Relaxed crystal structures

LuAcS3 (Cmcm), relaxed in r2SCAN:
{"group": "Cmcm", "cell": {"a": 4.005, "b": 12.776, "c": 9.691}, "sites": [["Ac", "4c", 0, 0.745, 0.25], ["Lu", "4a", 0, 0, 0], ["S", "4c", 0, 0.0756, 0.25], ["S", "8f", 0, 0.3624, 0.0572]]}

LaYS3 (Cmcm), relaxed in r2SCAN:
{"group": "Cmcm", "cell": {"a": 3.965, "b": 12.856, "c": 9.638}, "sites": [["La", "4c", 0, 0.7465, 0.25], ["Y", "4a", 0, 0, 0], ["S", "4c", 0, 0.0885, 0.25], ["S", "8f", 0, 0.3586, 0.064]]}

LuAcS3 (Pnma), relaxed in r2SCAN:
{"group": "Pnma", "cell": {"a": 8.313, "b": 4.106, "c": 14.055}, "sites": [["Ac", "4c", 0.4137, 0.25, 0.8265], ["Lu", "4c", 0.1616, 0.25, 0.0559], ["S", "4c", 0.3113, 0.25, 0.2175], ["S", "4c", 0.1592, 0.25, 0.4851], ["S", "4c", 0.021, 0.25, 0.8867]]}
